Relaxed crystal structures

HfTi2C3 (Immm), no spin, relaxed in r2SCAN:
{"group": "Immm", "cell": {"a": 3.142, "b": 4.451, "c": 9.411}, "sites": [["Hf", "2a", 0, 0, 0], ["Ti", "4i", 0, 0, 0.3327], ["C", "2d", 0.5, 0, 0.5], ["C", "4j", 0.5, 0, 0.173]]}

HfTi2C3 (P-3m1), no spin, relaxed in r2SCAN:
{"group": "P-3m1", "cell": {"a": 3.145, "c": 7.665}, "sites": [["Hf", "1a", 0, 0, 0], ["Ti", "2d", "1/3", "2/3", 0.6607], ["C", "2d", "1/3", "2/3", 0.178], ["C", "1b", 0, 0, 0.5]]}
